Relaxed crystal structures

TiTaO3 (P-62m), relaxed in r2SCAN+U:
{"group": "P-62m", "cell": {"a": 5.068, "c": 11.067}, "sites": [["Ti", "2e", 0, 0, 0.1151], ["Ta", "2c", "1/3", "2/3", 0], ["O", "6i", 0.3749, 0, 0.1201]]}

TiTaO3 (P1), relaxed in r2SCAN+U:
{"group": "P1", "cell": {"a": 7.24, "b": 7.795, "c": 7.816, "alpha": 110.93, "beta": 107.9, "gamma": 107.93}, "sites": [["Ti", "1a", 0, 0, 0], ["Ti", "1a", 0.0549, 0.4968, 0.6742], ["Ti", "1a", 0.2903, 0.3803, 0.4385], ["Ti", "1a", 0.3529, 0.8799, 0.1223], ["Ti", "1a", 0.437, 0.818, 0.4952], ["Ti", "1a", 0.9069, 0.0542, 0.6211], ["Ta", "1a", 0.3945, 0.3232, 0.8121], ["Ta", "1a", 0.5114, 0.3061, 0.1762], ["Ta", "1a", 0.6451, 0.6888, 0.1898], ["Ta", "1a", 0.7031, 0.1887, 0.9267], ["Ta", "1a", 0.8356, 0.5695, 0.94], ["Ta", "1a", 0.9531, 0.5553, 0.3069], ["O", "1a", 0.001, 0.2848, 0.1773], ["O", "1a", 0.0602, 0.7503, 0.8645], ["O", "1a", 0.1017, 0.2541, 0.5563], ["O", "1a", 0.1527, 0.7078, 0.2095], ["O", "1a", 0.1948, 0.1676, 0.9079], ["O", "1a", 0.2381, 0.6293, 0.5735], ["O", "1a", 0.3013, 0.1136, 0.2512], ["O", "1a", 0.3473, 0.5984, 0.9457], ["O", "1a", 0.4199, 0.0622, 0.6571], ["O", "1a", 0.4652, 0.5574, 0.33], ["O", "1a", 0.525, 0.0326, 0.0334], ["O", "1a", 0.5494, 0.4639, 0.6811], ["O", "1a", 0.6066, 0.9489, 0.3661], ["O", "1a", 0.7329, 0.9289, 0.7454], ["O", "1a", 0.7966, 0.4128, 0.4393], ["O", "1a", 0.8245, 0.8424, 0.0856], ["O", "1a", 0.8849, 0.3224, 0.7839], ["O", "1a", 0.9289, 0.8151, 0.4614]]}

TiTaO3 (C2), relaxed in r2SCAN+U:
{"group": "C2", "cell": {"a": 8.808, "b": 5.366, "c": 5.405, "beta": 118.34}, "sites": [["Ti", "4c", 0.0936, 0, 0.287], ["Ta", "4c", 0.0834, 0.5464, 0.8132], ["O", "2a", 0, 0.3018, 0], ["O", "2b", 0, 0.2468, 0.5], ["O", "4c", 0.1524, 0.669, 0.5087], ["O", "4c", 0.1782, 0.8979, 0.9808]]}

ScTaO3 (C2), no spin, relaxed in r2SCAN+U:
{"group": "C2", "cell": {"a": 8.918, "b": 5.603, "c": 5.298, "beta": 120.04}, "sites": [["Sc", "4c", 0.1053, 0, 0.3124], ["Ta", "4c", 0.0822, 0.5163, 0.8017], ["O", "2a", 0, 0.2769, 0], ["O", "2b", 0, 0.2169, 0.5], ["O", "4c", 0.1582, 0.6662, 0.5049], ["O", "4c", 0.1667, 0.8721, 0.9788]]}

TiTaO3 (P-1), relaxed in r2SCAN+U:
{"group": "P-1", "cell": {"a": 6.786, "b": 7.706, "c": 7.783, "alpha": 92.96, "beta": 106.28, "gamma": 114.29}, "sites": [["Ta", "2i", 0.1754, 0.2727, 0.1256], ["Ta", "2i", 0.8802, 0.0753, 0.7763], ["Ta", "2i", 0.2638, 0.0075, 0.9262], ["Ti", "2i", 0.5635, 0.8667, 0.4045], ["Ti", "2i", 0.9037, 0.458, 0.6538], ["Ti", "2i", 0.6517, 0.5848, 0.2121], ["O", "2i", 0.3633, 0.5719, 0.2758], ["O", "2i", 0.7277, 0.1646, 0.5424], ["O", "2i", 0.0846, 0.7235, 0.7917], ["O", "2i", 0.4471, 0.3197, 0.0308], ["O", "2i", 0.8318, 0.8844, 0.3048], ["O", "2i", 0.1732, 0.472, 0.5793], ["O", "2i", 0.5751, 0.0564, 0.8339], ["O", "2i", 0.9359, 0.6278, 0.1249], ["O", "2i", 0.3102, 0.2022, 0.3676]]}

TiTaO3 (P1), relaxed in r2SCAN+U:
{"group": "P1", "cell": {"a": 6.802, "b": 7.843, "c": 8.348, "alpha": 104.92, "beta": 90.07, "gamma": 73.23}, "sites": [["Ta", "1a", 0.258, 0.086, 0.022], ["Ta", "1a", 0.7402, 0.9368, 0.9971], ["Ta", "1a", 0.8301, 0.2667, 0.0731], ["Ta", "1a", 0.1664, 0.7561, 0.9466], ["Ta", "1a", 0.0089, 0.0074, 0.2453], ["Ta", "1a", -0.0051, 0.0169, 0.776], ["Ta", "1a", 0.7225, 0.9354, 0.4784], ["Ti", "1a", 0.2733, 0.0932, 0.5435], ["Ti", "1a", 0.3519, 0.4771, 0.1293], ["Ti", "1a", 0.6496, 0.5486, 0.8948], ["Ti", "1a", 0.0918, 0.3988, 0.3577], ["Ti", "1a", 0.8938, 0.6243, 0.663], ["Ti", "1a", 0.6107, 0.5652, 0.3983], ["Ti", "1a", 0.3811, 0.4548, 0.6236], ["O", "1a", 0.5394, 0.204, 0.0593], ["O", "1a", 0.4596, 0.8194, 0.9613], ["O", "1a", 0.0962, 0.3647, 0.1098], ["O", "1a", 0.9035, 0.6581, 0.9171], ["O", "1a", 0.6216, 0.5396, 0.1425], ["O", "1a", 0.3769, 0.4826, 0.8729], ["O", "1a", 0.1803, 0.7331, 0.1859], ["O", "1a", 0.8175, 0.2915, 0.8357], ["O", "1a", 0.7359, 0.9324, 0.2447], ["O", "1a", 0.2594, 0.0905, 0.7747], ["O", "1a", 0.2555, 0.109, 0.2896], ["O", "1a", 0.7424, 0.9126, 0.73], ["O", "1a", 0.8301, 0.3018, 0.3267], ["O", "1a", 0.1529, 0.7265, 0.6946], ["O", "1a", 0.3631, 0.4719, 0.382], ["O", "1a", 0.6435, 0.5513, 0.6453], ["O", "1a", 0.8792, 0.6572, 0.4276], ["O", "1a", 0.1158, 0.3737, 0.5854], ["O", "1a", 0.4865, 0.8331, 0.4617], ["O", "1a", 0.5361, 0.177, 0.5548], ["O", "1a", -0.0122, 0.0079, 0.5094]]}

TiTaO3 (Pmn21), relaxed in r2SCAN+U:
{"group": "Pmn2_1", "cell": {"a": 2.95, "b": 7.648, "c": 5.013}, "sites": [["Ta", "2a", 0, 0.01, 0.333], ["Ti", "2a", 0, 0.3714, 0.6987], ["O", "2a", 0, 0.1635, -0.0166], ["O", "2a", 0, 0.8221, 0.0193], ["O", "2a", 0, 0.5071, 0.389]]}

TiTa3O6 (P6322), relaxed in r2SCAN+U:
{"group": "P6_322", "cell": {"a": 5.025, "c": 10.564}, "sites": [["Ta", "6g", 0.3311, 0, 0], ["Ti", "2c", "1/3", "2/3", 0.25], ["O", "12i", 0.6551, -0.0102, 0.1239]]}

TiTaO3 (P21), relaxed in r2SCAN+U:
{"group": "P2_1", "cell": {"a": 6.083, "b": 4.787, "c": 40.16, "beta": 90.01}, "sites": [["Ti", "2a", 0.1225, 0, 0.473], ["Ti", "2a", 0.1243, 0.9868, 0.8192], ["Ti", "2a", 0.1251, 0.9979, 0.1282], ["Ti", "2a", 0.1281, 0.0392, 0.6976], ["Ti", "2a", 0.1307, 0.0405, 0.3535], ["Ti", "2a", 0.3696, 0.4902, 0.5255], ["Ti", "2a", 0.3746, 0.4857, 0.1809], ["Ti", "2a", 0.3749, 0.4971, 0.8718], ["Ti", "2a", 0.3759, 0.5324, 0.3006], ["Ti", "2a", 0.3775, 0.5327, 0.6455], ["Ta", "2a", 0.1238, 0.0115, 0.2418], ["Ta", "2a", 0.125, 0.1398, 0.9995], ["Ta", "2a", 0.125, 0.6384, 0.0614], ["Ta", "2a", 0.125, 0.6399, 0.9402], ["Ta", "2a", 0.126, 0.0121, 0.5868], ["Ta", "2a", 0.3737, 0.5162, 0.7585], ["Ta", "2a", 0.3743, 0.5213, 0.4144], ["Ta", "2a", 0.375, 0.1383, 0.9386], ["Ta", "2a", 0.3751, 0.1399, 0.0598], ["Ta", "2a", 0.375, 0.6398, 0.0005], ["O", "2a", 0.1129, 0.3242, 0.3216], ["O", "2a", 0.1134, 0.714, 0.2747], ["O", "2a", 0.1135, 0.324, 0.6665], ["O", "2a", 0.1138, 0.7129, 0.6198], ["O", "2a", 0.1233, 0.7112, 0.3915], ["O", "2a", 0.1243, 0.3313, 0.4375], ["O", "2a", 0.1245, 0.7091, 0.736], ["O", "2a", 0.1251, 0.2929, 0.0937], ["O", "2a", 0.1249, 0.3095, 0.9032], ["O", "2a", 0.1253, 0.6803, 0.1607], ["O", "2a", 0.1251, 0.6933, 0.8475], ["O", "2a", 0.1256, 0.3257, 0.208], ["O", "2a", 0.1256, 0.3348, 0.7823], ["O", "2a", 0.1384, 0.3146, 0.5522], ["O", "2a", 0.1388, 0.7038, 0.5057], ["O", "2a", 0.3613, 0.2179, 0.3797], ["O", "2a", 0.361, 0.8296, 0.3331], ["O", "2a", 0.3619, 0.8304, 0.6781], ["O", "2a", 0.3629, 0.218, 0.7247], ["O", "2a", 0.375, 0.1799, 0.8393], ["O", "2a", 0.3753, 0.1927, 0.1526], ["O", "2a", 0.375, 0.2049, 0.2648], ["O", "2a", 0.3749, 0.7925, 0.9063], ["O", "2a", 0.3751, 0.8095, 0.0967], ["O", "2a", 0.3752, 0.8263, 0.7919], ["O", "2a", 0.3758, 0.202, 0.6101], ["O", "2a", 0.3759, 0.8306, 0.2185], ["O", "2a", 0.3768, 0.8221, 0.5642], ["O", "2a", 0.3861, 0.8198, 0.4473], ["O", "2a", 0.3867, 0.2087, 0.4939]]}

TiTaO3 (P1), relaxed in r2SCAN+U:
{"group": "P1", "cell": {"a": 5.725, "b": 5.747, "c": 47.378, "alpha": 89.88, "beta": 89.66, "gamma": 64.62}, "sites": [["Ti", "1a", 0, 0, 0], ["Ti", "1a", 0.0016, 0.5066, 0.7585], ["Ti", "1a", 0.0185, 0.029, 0.9011], ["Ti", "1a", 0.0202, 0.5286, 0.8583], ["Ti", "1a", 0.1768, 0.676, 0.6106], ["Ti", "1a", 0.1889, 0.1964, 0.604], ["Ti", "1a", 0.3265, 0.357, 0.3567], ["Ti", "1a", 0.3456, 0.8522, 0.3128], ["Ti", "1a", 0.3588, 0.3634, 0.4565], ["Ti", "1a", 0.3643, 0.8693, 0.2148], ["Ti", "1a", 0.3726, 0.3696, 0.5532], ["Ti", "1a", 0.4899, 0.9985, 0.6618], ["Ti", "1a", 0.5016, 0.4963, 0.0001], ["Ti", "1a", 0.5027, 0.0041, 0.7583], ["Ti", "1a", 0.5225, 0.511, 0.9021], ["Ti", "1a", 0.5241, 0.012, 0.8571], ["Ti", "1a", 0.6731, 0.1798, 0.611], ["Ti", "1a", 0.6811, 0.693, 0.6041], ["Ti", "1a", 0.8283, 0.3563, 0.3139], ["Ti", "1a", 0.8427, 0.8524, 0.3578], ["Ti", "1a", 0.8605, 0.3709, 0.2149], ["Ti", "1a", 0.8627, 0.8634, 0.4564], ["Ti", "1a", 0.8743, 0.8651, 0.5532], ["Ti", "1a", 0.9895, 0.5035, 0.6617], ["Ta", "1a", 0.0128, 0.5089, 0.9516], ["Ta", "1a", 0.0139, 0.0088, 0.8072], ["Ta", "1a", 0.1789, 0.6792, 0.0575], ["Ta", "1a", 0.1796, 0.1795, 0.0559], ["Ta", "1a", 0.1833, 0.6889, 0.159], ["Ta", "1a", 0.1839, 0.1894, 0.1574], ["Ta", "1a", 0.3504, 0.8634, 0.4073], ["Ta", "1a", 0.3511, 0.3588, 0.2633], ["Ta", "1a", 0.3705, 0.8643, 0.5051], ["Ta", "1a", 0.4312, 0.9338, 0.107], ["Ta", "1a", 0.4318, 0.4347, 0.108], ["Ta", "1a", 0.4923, 0.5037, 0.7097], ["Ta", "1a", 0.5076, 0.0026, 0.952], ["Ta", "1a", 0.5129, 0.5069, 0.8078], ["Ta", "1a", 0.6791, 0.1791, 0.0575], ["Ta", "1a", 0.6796, 0.6796, 0.0559], ["Ta", "1a", 0.6834, 0.1889, 0.159], ["Ta", "1a", 0.684, 0.6893, 0.1574], ["Ta", "1a", 0.8465, 0.3605, 0.4075], ["Ta", "1a", 0.8573, 0.8639, 0.263], ["Ta", "1a", 0.8699, 0.364, 0.5055], ["Ta", "1a", 0.9312, 0.4338, 0.107], ["Ta", "1a", 0.9318, 0.9346, 0.108], ["Ta", "1a", 0.9929, 0.0056, 0.7095], ["O", "1a", 0.0006, 0.0202, 0.3881], ["O", "1a", 0.0095, 0.5158, 0.186], ["O", "1a", 0.0148, 0.5043, 0.38], ["O", "1a", 0.0174, 0.5264, 0.283], ["O", "1a", 0.0188, 0.0255, 0.1885], ["O", "1a", 0.0223, 0.5246, 0.5786], ["O", "1a", 0.0233, 0.5093, 0.4773], ["O", "1a", 0.0276, 0.0206, 0.4862], ["O", "1a", 0.1383, 0.1565, 0.6808], ["O", "1a", 0.1472, 0.6624, 0.6883], ["O", "1a", 0.1577, 0.6548, 0.9793], ["O", "1a", 0.1582, 0.678, 0.884], ["O", "1a", 0.1587, 0.1787, 0.8754], ["O", "1a", 0.1654, 0.1504, 0.7785], ["O", "1a", 0.1676, 0.1636, 0.9729], ["O", "1a", 0.1764, 0.6641, 0.7875], ["O", "1a", 0.1788, 0.2171, 0.3309], ["O", "1a", 0.189, 0.2022, 0.4274], ["O", "1a", 0.1962, 0.7173, 0.4361], ["O", "1a", 0.1994, 0.7071, 0.2427], ["O", "1a", 0.2052, 0.2133, 0.2357], ["O", "1a", 0.2072, 0.6927, 0.3398], ["O", "1a", 0.2161, 0.2064, 0.5266], ["O", "1a", 0.2232, 0.715, 0.5342], ["O", "1a", 0.3356, 0.8482, 0.7287], ["O", "1a", 0.3383, 0.3584, 0.7375], ["O", "1a", 0.3425, 0.3516, 0.6357], ["O", "1a", 0.3444, 0.8428, 0.0264], ["O", "1a", 0.3437, 0.8657, 0.9237], ["O", "1a", 0.3504, 0.3466, 0.932], ["O", "1a", 0.3512, 0.368, 0.8359], ["O", "1a", 0.3531, 0.3523, 0.029], ["O", "1a", 0.3557, 0.8777, 0.629], ["O", "1a", 0.3588, 0.8517, 0.8269], ["O", "1a", 0.4846, 0.0277, 0.379], ["O", "1a", 0.504, 0.4955, 0.5856], ["O", "1a", 0.5075, 0.5213, 0.388], ["O", "1a", 0.5103, 0.0158, 0.186], ["O", "1a", 0.5109, 0.0235, 0.2829], ["O", "1a", 0.5182, 0.5253, 0.1886], ["O", "1a", 0.5227, 0.5063, 0.2901], ["O", "1a", 0.5247, 0.009, 0.4773], ["O", "1a", 0.527, 0.0135, 0.5795], ["O", "1a", 0.5276, 0.5199, 0.4862], ["O", "1a", 0.641, 0.6514, 0.6806], ["O", "1a", 0.6471, 0.1608, 0.6884], ["O", "1a", 0.6589, 0.1564, 0.9787], ["O", "1a", 0.663, 0.662, 0.9722], ["O", "1a", 0.6679, 0.6505, 0.7789], ["O", "1a", 0.6696, 0.1629, 0.7883], ["O", "1a", 0.6779, 0.2168, 0.3396], ["O", "1a", 0.6825, 0.1483, 0.8843], ["O", "1a", 0.6826, 0.6488, 0.875], ["O", "1a", 0.6908, 0.7081, 0.4266], ["O", "1a", 0.6962, 0.2192, 0.4364], ["O", "1a", 0.6974, 0.2029, 0.242], ["O", "1a", 0.7039, 0.7126, 0.2362], ["O", "1a", 0.708, 0.6922, 0.3307], ["O", "1a", 0.715, 0.7079, 0.5265], ["O", "1a", 0.7226, 0.2136, 0.5341], ["O", "1a", 0.8346, 0.3488, 0.7288], ["O", "1a", 0.8357, 0.8439, 0.6358], ["O", "1a", 0.8389, 0.8606, 0.7377], ["O", "1a", 0.8447, 0.3433, 0.0264], ["O", "1a", 0.8479, 0.8398, 0.932], ["O", "1a", 0.853, 0.8531, 0.0289], ["O", "1a", 0.8582, 0.3446, 0.8269], ["O", "1a", 0.8621, 0.3755, 0.6283], ["O", "1a", 0.8672, 0.3349, 0.9249], ["O", "1a", 0.8744, 0.8381, 0.8349], ["O", "1a", 0.9919, 0.0305, 0.2912], ["O", "1a", 0.9982, 0.9982, 0.5867]]}

TiTaO3 (Pmmn), relaxed in r2SCAN+U:
{"group": "Pmmn", "origin": 2, "cell": {"a": 8.73, "b": 10.46, "c": 5.025}, "sites": [["Ti", "4e", 0.25, 0.0032, 0.2522], ["Ti", "4f", 0.0671, 0.25, 0.0862], ["Ta", "2a", 0.25, 0.25, 0.6315], ["Ta", "2b", 0.25, 0.75, 0.9037], ["Ta", "4f", 0.5786, 0.25, 0.5903], ["O", "4e", 0.25, 0.1322, 0.9587], ["O", "4e", 0.25, 0.6245, 0.5619], ["O", "8g", 0.0977, 0.1323, 0.4263], ["O", "8g", 0.0908, 0.6274, 0.0805]]}
